Relaxed structures from a DFT study of an adlayer of atomic I on Al-terminated Ni2Al3(10-11)

They can include metastable forms and reference structures, such as a clean host or a free molecule. Learned potentials proposed many of the starting structures, and made any amorphous part.

A slab (Al60I6Ni30), relaxed in rev-vdW-DF2 with the first 50 atoms held:
96
Lattice="11.7163 0 0 -5.5533 10.3166 0 0 0 25" pbc="T T F"
Al 5.361 1.13 6
Al 1.908 3.193 6
Al -1.546 5.256 6
Al 6.716 7.32 6
Al 3.262 9.383 6
Al 2.685 0.572 6.107
Al 8.154 1.882 6.054
Al -0.769 2.635 6.107
Al 4.7 3.946 6.054
Al 7.493 4.698 6.107
Al 1.246 6.009 6.054
Al 4.039 6.762 6.107
Al -2.208 8.072 6.054
Al 0.585 8.825 6.107
Al 6.055 10.136 6.054
Ni 9.837 0.777 7.418
Ni 6.383 2.841 7.418
Ni 2.929 4.904 7.418
Ni -0.524 6.967 7.418
Ni -3.978 9.031 7.418
Ni 7.162 0.221 7.528
Ni 3.708 2.284 7.528
Ni 0.254 4.348 7.528
Ni -3.2 6.411 7.528
Ni 5.063 8.474 7.528
Al 2.598 0.427 8.839
Al -0.856 2.49 8.839
Al 7.407 4.553 8.839
Al 3.953 6.617 8.839
Al 0.499 8.68 8.839
Al 5.391 1.179 8.892
Al 8.184 1.932 8.946
Al 1.937 3.243 8.892
Al 4.73 3.995 8.946
Al -1.517 5.306 8.892
Al 1.276 6.059 8.946
Al 6.746 7.369 8.892
Al -2.178 8.122 8.946
Al 3.292 9.433 8.892
Al 6.085 10.185 8.946
Ni 7.074 0.074 10.257
Ni 3.62 2.138 10.257
Ni 0.166 4.201 10.257
Ni -3.287 6.264 10.257
Ni 4.975 8.328 10.257
Ni 0.945 1.582 10.366
Ni 9.207 3.645 10.366
Ni 5.753 5.708 10.366
Ni 2.299 7.771 10.366
Ni -1.155 9.835 10.366
Al 2.599 0.444 11.717
Al 8.101 1.794 11.684
Al -0.843 2.525 11.713
Al 1.974 3.304 11.7
Al 4.656 3.862 11.668
Al 7.41 4.574 11.711
Al -1.466 5.379 11.692
Al 1.207 5.92 11.673
Al 3.972 6.655 11.729
Al -2.247 7.994 11.678
Al 0.527 8.735 11.732
Al 3.332 9.494 11.725
Al 6.005 10.027 11.682
Al 5.419 1.246 11.757
Al 6.797 7.405 11.759
Ni 0.807 1.412 13.14
Ni 9.9 0.873 13.235
Ni 9.115 3.503 13.152
Ni 2.986 4.986 13.211
Ni 5.644 5.545 13.213
Ni -0.422 7.069 13.209
Ni 2.203 7.614 13.186
Ni -1.249 9.699 13.193
Ni 6.447 2.922 13.266
Ni -3.914 9.096 13.254
Al 1.863 3.205 14.331
Al -1.482 5.278 14.326
Al 3.272 9.405 14.376
Al 2.648 0.616 14.527
Al 5.444 1.113 14.491
Al 4.568 3.731 14.524
Al 7.505 4.715 14.5
Al 6.648 7.37 14.475
Al 8.103 1.745 14.595
Al -0.797 2.657 14.564
Al 1.191 5.835 14.588
Al 4.004 6.758 14.579
Al -2.258 7.902 14.551
Al 0.578 8.833 14.596
Al 5.981 9.991 14.599
I 1.242 0.263 16.939
I 7.225 5.948 16.929
I 9.417 2.33 16.968
I 4.878 2.517 16.99
I 2.711 6.318 16.976
I -0.863 8.37 16.955

A slab (Al60I6Ni30), relaxed in rev-vdW-DF2 with the first 50 atoms held:
96
Lattice="11.7163 0 0 -5.5533 10.3166 0 0 0 25" pbc="T T F"
Al 5.361 1.13 6
Al 1.908 3.193 6
Al -1.546 5.256 6
Al 6.716 7.32 6
Al 3.262 9.383 6
Al 2.685 0.572 6.107
Al 8.154 1.882 6.054
Al -0.769 2.635 6.107
Al 4.7 3.946 6.054
Al 7.493 4.698 6.107
Al 1.246 6.009 6.054
Al 4.039 6.762 6.107
Al -2.208 8.072 6.054
Al 0.585 8.825 6.107
Al 6.055 10.136 6.054
Ni 9.837 0.777 7.418
Ni 6.383 2.841 7.418
Ni 2.929 4.904 7.418
Ni -0.524 6.967 7.418
Ni -3.978 9.031 7.418
Ni 7.162 0.221 7.528
Ni 3.708 2.284 7.528
Ni 0.254 4.348 7.528
Ni -3.2 6.411 7.528
Ni 5.063 8.474 7.528
Al 2.598 0.427 8.839
Al -0.856 2.49 8.839
Al 7.407 4.553 8.839
Al 3.953 6.617 8.839
Al 0.499 8.68 8.839
Al 5.391 1.179 8.892
Al 8.184 1.932 8.946
Al 1.937 3.243 8.892
Al 4.73 3.995 8.946
Al -1.517 5.306 8.892
Al 1.276 6.059 8.946
Al 6.746 7.369 8.892
Al -2.178 8.122 8.946
Al 3.292 9.433 8.892
Al 6.085 10.185 8.946
Ni 7.074 0.074 10.257
Ni 3.62 2.138 10.257
Ni 0.166 4.201 10.257
Ni -3.287 6.264 10.257
Ni 4.975 8.328 10.257
Ni 0.945 1.582 10.366
Ni 9.207 3.645 10.366
Ni 5.753 5.708 10.366
Ni 2.299 7.771 10.366
Ni -1.155 9.835 10.366
Al 2.633 0.478 11.731
Al 8.102 1.803 11.668
Al -0.831 2.526 11.729
Al 1.972 3.307 11.725
Al 4.648 3.856 11.684
Al 7.423 4.566 11.711
Al 1.174 5.913 11.682
Al 3.976 6.643 11.711
Al 6.784 7.449 11.692
Al -2.259 8 11.678
Al 0.513 8.689 11.717
Al 3.328 9.492 11.701
Al 5.995 10.06 11.672
Al 5.437 1.235 11.757
Al -1.511 5.368 11.759
Ni 2.215 7.569 13.139
Ni 9.882 0.867 13.211
Ni 0.851 1.42 13.185
Ni 9.116 3.472 13.212
Ni 2.985 5.004 13.236
Ni 5.673 5.56 13.15
Ni -3.937 9.169 13.207
Ni -1.229 9.688 13.194
Ni 6.424 2.935 13.267
Ni -0.496 7.055 13.253
Al 6.711 7.383 14.326
Al 3.288 9.353 14.331
Al 1.922 3.212 14.377
Al 5.304 1.197 14.491
Al 8.027 1.666 14.525
Al 7.504 4.716 14.501
Al -1.469 5.22 14.476
Al 0.641 8.813 14.526
Al 2.692 0.565 14.598
Al -0.755 2.601 14.58
Al 4.606 3.842 14.598
Al 1.155 5.874 14.6
Al 4.076 6.754 14.56
Al -2.333 7.945 14.551
Al 5.923 9.998 14.585
I 8.723 5.048 16.93
I 0.999 7.406 16.939
I -0.53 1.249 16.974
I 6.805 1.359 16.989
I 4.497 5.277 16.968
I -2.584 9.392 16.955

A slab (Al60I6Ni30), relaxed in rev-vdW-DF2 with the first 50 atoms held:
96
Lattice="11.7163 0 0 -5.5533 10.3166 0 0 0 25" pbc="T T F"
Al 5.361 1.13 6
Al 1.908 3.193 6
Al -1.546 5.256 6
Al 6.716 7.32 6
Al 3.262 9.383 6
Al 2.685 0.572 6.107
Al 8.154 1.882 6.054
Al -0.769 2.635 6.107
Al 4.7 3.946 6.054
Al 7.493 4.698 6.107
Al 1.246 6.009 6.054
Al 4.039 6.762 6.107
Al -2.208 8.072 6.054
Al 0.585 8.825 6.107
Al 6.055 10.136 6.054
Ni 9.837 0.777 7.418
Ni 6.383 2.841 7.418
Ni 2.929 4.904 7.418
Ni -0.524 6.967 7.418
Ni -3.978 9.031 7.418
Ni 7.162 0.221 7.528
Ni 3.708 2.284 7.528
Ni 0.254 4.348 7.528
Ni -3.2 6.411 7.528
Ni 5.063 8.474 7.528
Al 2.598 0.427 8.839
Al -0.856 2.49 8.839
Al 7.407 4.553 8.839
Al 3.953 6.617 8.839
Al 0.499 8.68 8.839
Al 5.391 1.179 8.892
Al 8.184 1.932 8.946
Al 1.937 3.243 8.892
Al 4.73 3.995 8.946
Al -1.517 5.306 8.892
Al 1.276 6.059 8.946
Al 6.746 7.369 8.892
Al -2.178 8.122 8.946
Al 3.292 9.433 8.892
Al 6.085 10.185 8.946
Ni 7.074 0.074 10.257
Ni 3.62 2.138 10.257
Ni 0.166 4.201 10.257
Ni -3.287 6.264 10.257
Ni 4.975 8.328 10.257
Ni 0.945 1.582 10.366
Ni 9.207 3.645 10.366
Ni 5.753 5.708 10.366
Ni 2.299 7.771 10.366
Ni -1.155 9.835 10.366
Al 1.211 5.927 11.637
Al -2.256 7.993 11.649
Al 2.612 0.464 11.723
Al 5.433 1.242 11.731
Al 8.108 1.781 11.702
Al -0.844 2.521 11.732
Al 1.962 3.304 11.73
Al 4.648 3.854 11.7
Al 7.411 4.575 11.718
Al -1.466 5.372 11.677
Al 3.968 6.646 11.72
Al 6.801 7.417 11.736
Al 0.524 8.728 11.707
Al 6.01 10.042 11.683
Al 3.342 9.478 11.757
Ni -1.244 9.67 13.138
Ni 0.826 1.421 13.171
Ni 9.099 3.489 13.168
Ni 5.645 5.552 13.21
Ni -0.449 7.063 13.155
Ni 2.201 7.624 13.177
Ni -3.889 9.117 13.223
Ni 9.892 0.857 13.275
Ni 6.432 2.939 13.31
Ni 2.993 4.979 13.252
Al -1.533 5.289 14.309
Al 5.356 1.124 14.379
Al 1.897 3.188 14.398
Al 1.105 5.776 14.415
Al 6.686 7.383 14.433
Al 7.497 4.722 14.51
Al 4.012 6.774 14.526
Al -2.251 7.911 14.521
Al 0.559 8.833 14.549
Al 3.212 9.421 14.477
Al 2.679 0.589 14.564
Al 8.068 1.735 14.627
Al -0.802 2.66 14.583
Al 4.594 3.786 14.644
Al 5.999 9.969 14.577
I 1.253 0.195 16.947
I 7.391 6.006 16.896
I -0.749 8.341 16.923
I 9.424 2.322 16.985
I 3.548 7.879 16.961
I 4.153 3.662 17.222

A slab (Al60I7Ni30), relaxed in rev-vdW-DF2 with the first 50 atoms held:
97
Lattice="11.7163 0 0 -5.5533 10.3166 0 0 0 25" pbc="T T F"
Al 5.361 1.13 6
Al 1.908 3.193 6
Al -1.546 5.256 6
Al 6.716 7.32 6
Al 3.262 9.383 6
Al 2.685 0.572 6.107
Al 8.154 1.882 6.054
Al -0.769 2.635 6.107
Al 4.7 3.946 6.054
Al 7.493 4.698 6.107
Al 1.246 6.009 6.054
Al 4.039 6.762 6.107
Al -2.208 8.072 6.054
Al 0.585 8.825 6.107
Al 6.055 10.136 6.054
Ni 9.837 0.777 7.418
Ni 6.383 2.841 7.418
Ni 2.929 4.904 7.418
Ni -0.524 6.967 7.418
Ni -3.978 9.031 7.418
Ni 7.162 0.221 7.528
Ni 3.708 2.284 7.528
Ni 0.254 4.348 7.528
Ni -3.2 6.411 7.528
Ni 5.063 8.474 7.528
Al 2.598 0.427 8.839
Al -0.856 2.49 8.839
Al 7.407 4.553 8.839
Al 3.953 6.617 8.839
Al 0.499 8.68 8.839
Al 5.391 1.179 8.892
Al 8.184 1.932 8.946
Al 1.937 3.243 8.892
Al 4.73 3.995 8.946
Al -1.517 5.306 8.892
Al 1.276 6.059 8.946
Al 6.746 7.369 8.892
Al -2.178 8.122 8.946
Al 3.292 9.433 8.892
Al 6.085 10.185 8.946
Ni 7.074 0.074 10.257
Ni 3.62 2.138 10.257
Ni 0.166 4.201 10.257
Ni -3.287 6.264 10.257
Ni 4.975 8.328 10.257
Ni 0.945 1.582 10.366
Ni 9.207 3.645 10.366
Ni 5.753 5.708 10.366
Ni 2.299 7.771 10.366
Ni -1.155 9.835 10.366
Al 2.619 0.45 11.718
Al 5.436 1.233 11.735
Al 8.097 1.811 11.658
Al -0.824 2.536 11.726
Al 4.649 3.862 11.669
Al 7.422 4.572 11.717
Al 1.175 5.907 11.68
Al 3.969 6.622 11.698
Al 6.761 7.441 11.731
Al -2.275 7.986 11.675
Al 0.507 8.678 11.697
Al 3.336 9.512 11.659
Al 6.006 10.066 11.665
Al 1.983 3.294 11.762
Al -1.509 5.367 11.76
Ni 2.218 7.595 13.106
Ni -1.231 9.651 13.147
Ni 9.876 0.891 13.174
Ni 0.866 1.44 13.196
Ni 9.116 3.479 13.207
Ni 5.665 5.548 13.189
Ni -0.494 7.047 13.249
Ni -3.951 9.147 13.216
Ni 6.425 2.926 13.255
Ni 2.969 4.994 13.261
Al 3.277 9.394 14.269
Al 5.328 1.141 14.448
Al 6.749 7.343 14.433
Al 2.718 0.557 14.543
Al 8.029 1.677 14.518
Al 1.798 3.291 14.493
Al 4.563 3.756 14.532
Al 7.511 4.701 14.517
Al -1.428 5.198 14.474
Al 4.046 6.773 14.488
Al 0.637 8.811 14.506
Al 5.916 10.004 14.537
Al -0.792 2.559 14.598
Al 1.179 5.947 14.601
Al -2.325 7.941 14.553
I 8.831 4.981 16.933
I 5.229 7.074 16.917
I 1.045 7.415 16.94
I -2.54 9.425 16.926
I -0.575 1.152 16.961
I 6.85 1.347 16.965
I 3.174 3.445 16.974

A slab (Al60I7Ni30), relaxed in rev-vdW-DF2 with the first 50 atoms held:
97
Lattice="11.7163 0 0 -5.5533 10.3166 0 0 0 25" pbc="T T F"
Al 5.361 1.13 6
Al 1.908 3.193 6
Al -1.546 5.256 6
Al 6.716 7.32 6
Al 3.262 9.383 6
Al 2.685 0.572 6.107
Al 8.154 1.882 6.054
Al -0.769 2.635 6.107
Al 4.7 3.946 6.054
Al 7.493 4.698 6.107
Al 1.246 6.009 6.054
Al 4.039 6.762 6.107
Al -2.208 8.072 6.054
Al 0.585 8.825 6.107
Al 6.055 10.136 6.054
Ni 9.837 0.777 7.418
Ni 6.383 2.841 7.418
Ni 2.929 4.904 7.418
Ni -0.524 6.967 7.418
Ni -3.978 9.031 7.418
Ni 7.162 0.221 7.528
Ni 3.708 2.284 7.528
Ni 0.254 4.348 7.528
Ni -3.2 6.411 7.528
Ni 5.063 8.474 7.528
Al 2.598 0.427 8.839
Al -0.856 2.49 8.839
Al 7.407 4.553 8.839
Al 3.953 6.617 8.839
Al 0.499 8.68 8.839
Al 5.391 1.179 8.892
Al 8.184 1.932 8.946
Al 1.937 3.243 8.892
Al 4.73 3.995 8.946
Al -1.517 5.306 8.892
Al 1.276 6.059 8.946
Al 6.746 7.369 8.892
Al -2.178 8.122 8.946
Al 3.292 9.433 8.892
Al 6.085 10.185 8.946
Ni 7.074 0.074 10.257
Ni 3.62 2.138 10.257
Ni 0.166 4.201 10.257
Ni -3.287 6.264 10.257
Ni 4.975 8.328 10.257
Ni 0.945 1.582 10.366
Ni 9.207 3.645 10.366
Ni 5.753 5.708 10.366
Ni 2.299 7.771 10.366
Ni -1.155 9.835 10.366
Al 8.119 1.812 11.624
Al 2.61 0.455 11.733
Al 5.46 1.237 11.681
Al -0.84 2.509 11.714
Al 1.991 3.287 11.739
Al 4.65 3.856 11.656
Al 7.419 4.587 11.698
Al 1.202 5.91 11.685
Al 3.971 6.657 11.723
Al 6.789 7.434 11.714
Al -2.263 7.977 11.721
Al 0.493 8.692 11.702
Al 3.315 9.521 11.683
Al 6.007 10.04 11.708
Al -1.468 5.355 11.757
Ni 9.123 3.512 13.149
Ni 5.653 5.543 13.12
Ni 2.188 7.617 13.146
Ni 0.851 1.432 13.215
Ni 6.464 2.925 13.179
Ni 3.008 4.987 13.231
Ni -1.26 9.677 13.218
Ni 9.91 0.847 13.263
Ni -0.501 7.04 13.315
Ni -3.936 9.13 13.309
Al 5.258 1.243 14.317
Al 6.612 7.361 14.343
Al 3.459 9.267 14.304
Al 8.072 1.715 14.398
Al 1.902 3.247 14.445
Al -0.779 2.67 14.514
Al 7.464 4.756 14.531
Al -1.621 5.287 14.498
Al 0.588 8.811 14.453
Al 2.663 0.566 14.565
Al 4.675 3.826 14.551
Al 1.161 5.831 14.574
Al 3.984 6.699 14.606
Al -2.339 7.929 14.693
Al 6.009 10.052 14.702
I 6.847 0.166 16.616
I 2.536 1.942 16.924
I 6.122 4.348 16.93
I -1.321 3.739 16.951
I 2.456 6.419 16.97
I -2.013 8.173 17.264
I 5.569 9.848 17.264

A slab (Al60I7Ni30), relaxed in rev-vdW-DF2 with the first 50 atoms held:
97
Lattice="11.7163 0 0 -5.5533 10.3166 0 0 0 25" pbc="T T F"
Al 5.361 1.13 6
Al 1.908 3.193 6
Al -1.546 5.256 6
Al 6.716 7.32 6
Al 3.262 9.383 6
Al 2.685 0.572 6.107
Al 8.154 1.882 6.054
Al -0.769 2.635 6.107
Al 4.7 3.946 6.054
Al 7.493 4.698 6.107
Al 1.246 6.009 6.054
Al 4.039 6.762 6.107
Al -2.208 8.072 6.054
Al 0.585 8.825 6.107
Al 6.055 10.136 6.054
Ni 9.837 0.777 7.418
Ni 6.383 2.841 7.418
Ni 2.929 4.904 7.418
Ni -0.524 6.967 7.418
Ni -3.978 9.031 7.418
Ni 7.162 0.221 7.528
Ni 3.708 2.284 7.528
Ni 0.254 4.348 7.528
Ni -3.2 6.411 7.528
Ni 5.063 8.474 7.528
Al 2.598 0.427 8.839
Al -0.856 2.49 8.839
Al 7.407 4.553 8.839
Al 3.953 6.617 8.839
Al 0.499 8.68 8.839
Al 5.391 1.179 8.892
Al 8.184 1.932 8.946
Al 1.937 3.243 8.892
Al 4.73 3.995 8.946
Al -1.517 5.306 8.892
Al 1.276 6.059 8.946
Al 6.746 7.369 8.892
Al -2.178 8.122 8.946
Al 3.292 9.433 8.892
Al 6.085 10.185 8.946
Ni 7.074 0.074 10.257
Ni 3.62 2.138 10.257
Ni 0.166 4.201 10.257
Ni -3.287 6.264 10.257
Ni 4.975 8.328 10.257
Ni 0.945 1.582 10.366
Ni 9.207 3.645 10.366
Ni 5.753 5.708 10.366
Ni 2.299 7.771 10.366
Ni -1.155 9.835 10.366
Al -2.243 8.002 11.625
Al 2.611 0.462 11.699
Al 8.112 1.781 11.685
Al -0.837 2.529 11.723
Al 1.979 3.308 11.715
Al 4.643 3.85 11.722
Al 7.398 4.561 11.698
Al -1.498 5.394 11.688
Al 1.196 5.915 11.706
Al 3.964 6.644 11.732
Al 6.816 7.426 11.681
Al 0.515 8.699 11.714
Al 3.347 9.475 11.741
Al 6.006 10.046 11.654
Al 5.44 1.228 11.757
Ni 0.845 1.417 13.122
Ni 9.097 3.491 13.145
Ni 9.916 0.86 13.231
Ni 5.648 5.55 13.217
Ni 2.204 7.622 13.215
Ni -3.897 9.115 13.178
Ni -1.24 9.701 13.151
Ni 6.406 2.913 13.313
Ni 2.971 5.002 13.31
Ni -0.452 7.037 13.264
Al 1.809 3.233 14.346
Al -1.355 5.144 14.308
Al 6.613 7.431 14.315
Al -2.291 7.905 14.402
Al 3.255 9.438 14.447
Al 2.654 0.625 14.534
Al 5.285 1.162 14.499
Al 7.496 4.684 14.45
Al 0.573 8.859 14.515
Al 6.027 10.012 14.548
Al 8.068 1.706 14.572
Al -0.825 2.575 14.602
Al 4.017 6.758 14.562
Al 4.574 3.808 14.694
Al 1.199 5.926 14.7
I 8.205 6.358 16.615
I 1.306 0.219 16.93
I 3.891 8.128 16.922
I 9.364 2.291 16.968
I 0.039 9.921 16.954
I 4.899 4.045 17.265
I 0.759 5.717 17.261

A slab (Al60I7Ni30), relaxed in rev-vdW-DF2 with the first 50 atoms held:
97
Lattice="11.7163 0 0 -5.5533 10.3166 0 0 0 25" pbc="T T F"
Al 5.361 1.13 6
Al 1.908 3.193 6
Al -1.546 5.256 6
Al 6.716 7.32 6
Al 3.262 9.383 6
Al 2.685 0.572 6.107
Al 8.154 1.882 6.054
Al -0.769 2.635 6.107
Al 4.7 3.946 6.054
Al 7.493 4.698 6.107
Al 1.246 6.009 6.054
Al 4.039 6.762 6.107
Al -2.208 8.072 6.054
Al 0.585 8.825 6.107
Al 6.055 10.136 6.054
Ni 9.837 0.777 7.418
Ni 6.383 2.841 7.418
Ni 2.929 4.904 7.418
Ni -0.524 6.967 7.418
Ni -3.978 9.031 7.418
Ni 7.162 0.221 7.528
Ni 3.708 2.284 7.528
Ni 0.254 4.348 7.528
Ni -3.2 6.411 7.528
Ni 5.063 8.474 7.528
Al 2.598 0.427 8.839
Al -0.856 2.49 8.839
Al 7.407 4.553 8.839
Al 3.953 6.617 8.839
Al 0.499 8.68 8.839
Al 5.391 1.179 8.892
Al 8.184 1.932 8.946
Al 1.937 3.243 8.892
Al 4.73 3.995 8.946
Al -1.517 5.306 8.892
Al 1.276 6.059 8.946
Al 6.746 7.369 8.892
Al -2.178 8.122 8.946
Al 3.292 9.433 8.892
Al 6.085 10.185 8.946
Ni 7.074 0.074 10.257
Ni 3.62 2.138 10.257
Ni 0.166 4.201 10.257
Ni -3.287 6.264 10.257
Ni 4.975 8.328 10.257
Ni 0.945 1.582 10.366
Ni 9.207 3.645 10.366
Ni 5.753 5.708 10.366
Ni 2.299 7.771 10.366
Ni -1.155 9.835 10.366
Al 6.019 10.065 11.624
Al 2.614 0.445 11.714
Al 5.445 1.223 11.74
Al 8.105 1.792 11.655
Al -0.843 2.525 11.699
Al 4.656 3.846 11.686
Al 7.425 4.591 11.722
Al -1.475 5.371 11.715
Al 1.19 5.913 11.722
Al 3.946 6.627 11.7
Al 6.767 7.457 11.686
Al -2.257 7.978 11.707
Al 0.51 8.708 11.733
Al 3.361 9.489 11.683
Al 1.986 3.292 11.757
Ni 0.861 1.449 13.149
Ni 9.107 3.48 13.121
Ni 5.643 5.555 13.147
Ni 9.918 0.862 13.179
Ni 6.462 2.924 13.231
Ni 2.195 7.614 13.219
Ni -1.249 9.685 13.215
Ni 2.953 4.976 13.315
Ni -0.482 7.067 13.31
Ni -3.905 9.1 13.264
Al -1.643 5.296 14.345
Al 6.91 7.206 14.308
Al 3.162 9.494 14.319
Al 5.355 1.185 14.446
Al 5.973 9.97 14.399
Al 2.674 0.608 14.513
Al 8.128 1.76 14.55
Al -0.799 2.689 14.533
Al 1.831 3.226 14.498
Al 4.041 6.747 14.453
Al 4.615 3.769 14.574
Al 7.44 4.64 14.602
Al 0.564 8.822 14.563
Al 1.118 5.87 14.695
Al -2.253 7.989 14.702
I 4.745 8.423 16.618
I 9.573 2.287 16.931
I 0.438 10.191 16.923
I 2.141 1.671 16.952
I 5.913 4.354 16.968
I 1.443 6.104 17.266
I -2.693 7.785 17.264

A slab (Al60I8Ni30), relaxed in rev-vdW-DF2 with the first 50 atoms held:
98
Lattice="11.7163 0 0 -5.5533 10.3166 0 0 0 25" pbc="T T F"
Al 5.361 1.13 6
Al 1.908 3.193 6
Al -1.546 5.256 6
Al 6.716 7.32 6
Al 3.262 9.383 6
Al 2.685 0.572 6.107
Al 8.154 1.882 6.054
Al -0.769 2.635 6.107
Al 4.7 3.946 6.054
Al 7.493 4.698 6.107
Al 1.246 6.009 6.054
Al 4.039 6.762 6.107
Al -2.208 8.072 6.054
Al 0.585 8.825 6.107
Al 6.055 10.136 6.054
Ni 9.837 0.777 7.418
Ni 6.383 2.841 7.418
Ni 2.929 4.904 7.418
Ni -0.524 6.967 7.418
Ni -3.978 9.031 7.418
Ni 7.162 0.221 7.528
Ni 3.708 2.284 7.528
Ni 0.254 4.348 7.528
Ni -3.2 6.411 7.528
Ni 5.063 8.474 7.528
Al 2.598 0.427 8.839
Al -0.856 2.49 8.839
Al 7.407 4.553 8.839
Al 3.953 6.617 8.839
Al 0.499 8.68 8.839
Al 5.391 1.179 8.892
Al 8.184 1.932 8.946
Al 1.937 3.243 8.892
Al 4.73 3.995 8.946
Al -1.517 5.306 8.892
Al 1.276 6.059 8.946
Al 6.746 7.369 8.892
Al -2.178 8.122 8.946
Al 3.292 9.433 8.892
Al 6.085 10.185 8.946
Ni 7.074 0.074 10.257
Ni 3.62 2.138 10.257
Ni 0.166 4.201 10.257
Ni -3.287 6.264 10.257
Ni 4.975 8.328 10.257
Ni 0.945 1.582 10.366
Ni 9.207 3.645 10.366
Ni 5.753 5.708 10.366
Ni 2.299 7.771 10.366
Ni -1.155 9.835 10.366
Al 1.185 5.923 11.65
Al 6.008 10.041 11.65
Al 2.616 0.456 11.714
Al 5.435 1.253 11.715
Al 8.108 1.803 11.672
Al -0.855 2.507 11.708
Al 1.978 3.291 11.709
Al 4.652 3.867 11.672
Al 7.443 4.614 11.744
Al -1.465 5.368 11.727
Al 3.967 6.625 11.708
Al 6.776 7.444 11.727
Al -2.257 7.989 11.684
Al 0.516 8.71 11.714
Al 3.315 9.492 11.709
Ni 9.882 0.816 13.185
Ni 0.834 1.418 13.157
Ni 9.116 3.501 13.189
Ni 2.943 4.962 13.185
Ni 5.67 5.559 13.189
Ni -0.487 7.07 13.23
Ni 2.207 7.597 13.157
Ni -3.905 9.112 13.23
Ni -1.239 9.694 13.197
Ni 6.462 2.972 13.271
Al 5.392 1.182 14.365
Al 1.852 3.2 14.404
Al -1.622 5.343 14.43
Al 6.828 7.294 14.43
Al 3.295 9.337 14.404
Al 2.674 0.554 14.523
Al 8.102 1.697 14.547
Al -0.823 2.588 14.532
Al 4.562 3.812 14.547
Al 1.143 5.862 14.488
Al 4.024 6.692 14.532
Al 0.575 8.807 14.523
Al 5.974 9.974 14.488
Al 7.475 4.667 14.646
Al -2.262 7.982 14.66
I 0.007 5.264 16.846
I 5.987 8.691 16.847
I 2.286 1.808 16.885
I 9.773 1.912 16.899
I 3.959 5.385 16.899
I 1.864 9.059 16.885
I 7.621 4.912 17.219
I -1.954 8.496 17.2

A slab (Al60I8Ni30), relaxed in rev-vdW-DF2 with the first 50 atoms held:
98
Lattice="11.7163 0 0 -5.5533 10.3166 0 0 0 25" pbc="T T F"
Al 5.361 1.13 6
Al 1.908 3.193 6
Al -1.546 5.256 6
Al 6.716 7.32 6
Al 3.262 9.383 6
Al 2.685 0.572 6.107
Al 8.154 1.882 6.054
Al -0.769 2.635 6.107
Al 4.7 3.946 6.054
Al 7.493 4.698 6.107
Al 1.246 6.009 6.054
Al 4.039 6.762 6.107
Al -2.208 8.072 6.054
Al 0.585 8.825 6.107
Al 6.055 10.136 6.054
Ni 9.837 0.777 7.418
Ni 6.383 2.841 7.418
Ni 2.929 4.904 7.418
Ni -0.524 6.967 7.418
Ni -3.978 9.031 7.418
Ni 7.162 0.221 7.528
Ni 3.708 2.284 7.528
Ni 0.254 4.348 7.528
Ni -3.2 6.411 7.528
Ni 5.063 8.474 7.528
Al 2.598 0.427 8.839
Al -0.856 2.49 8.839
Al 7.407 4.553 8.839
Al 3.953 6.617 8.839
Al 0.499 8.68 8.839
Al 5.391 1.179 8.892
Al 8.184 1.932 8.946
Al 1.937 3.243 8.892
Al 4.73 3.995 8.946
Al -1.517 5.306 8.892
Al 1.276 6.059 8.946
Al 6.746 7.369 8.892
Al -2.178 8.122 8.946
Al 3.292 9.433 8.892
Al 6.085 10.185 8.946
Ni 7.074 0.074 10.257
Ni 3.62 2.138 10.257
Ni 0.166 4.201 10.257
Ni -3.287 6.264 10.257
Ni 4.975 8.328 10.257
Ni 0.945 1.582 10.366
Ni 9.207 3.645 10.366
Ni 5.753 5.708 10.366
Ni 2.299 7.771 10.366
Ni -1.155 9.835 10.366
Al 1.982 3.329 11.646
Al 4.651 3.877 11.649
Al 2.613 0.418 11.692
Al 5.403 1.253 11.726
Al 8.085 1.793 11.68
Al -0.857 2.491 11.693
Al 7.433 4.595 11.727
Al -1.469 5.367 11.707
Al 1.188 5.942 11.683
Al 3.979 6.671 11.728
Al 6.767 7.449 11.735
Al -2.259 7.978 11.704
Al 0.533 8.707 11.737
Al 3.329 9.497 11.741
Al 5.995 10.035 11.7
Ni 0.88 1.44 13.086
Ni 9.111 3.479 13.137
Ni 6.416 2.95 13.21
Ni 2.954 5.004 13.164
Ni 5.647 5.565 13.158
Ni -1.226 9.676 13.18
Ni 9.898 0.86 13.293
Ni -0.485 7.059 13.268
Ni 2.233 7.6 13.277
Ni -3.916 9.119 13.306
Al 1.907 3.226 14.272
Al 5.485 1.105 14.409
Al -1.646 5.318 14.357
Al 6.904 7.194 14.37
Al 3.186 9.47 14.448
Al 2.733 0.619 14.458
Al -0.714 2.735 14.476
Al 4.567 3.763 14.489
Al 8.073 1.815 14.586
Al 7.478 4.617 14.601
Al 1.079 5.783 14.587
Al 4.013 6.588 14.605
Al 0.553 8.763 14.57
Al 6.073 10.19 14.648
Al -2.251 7.995 14.7
I 5.439 8.239 16.546
I 3.934 1.102 16.827
I -0.157 1.637 16.917
I 4.34 4.882 16.934
I 7.918 3.22 16.969
I 1.697 9.213 16.982
I 0.572 5.439 17.127
I -2.484 7.789 17.294
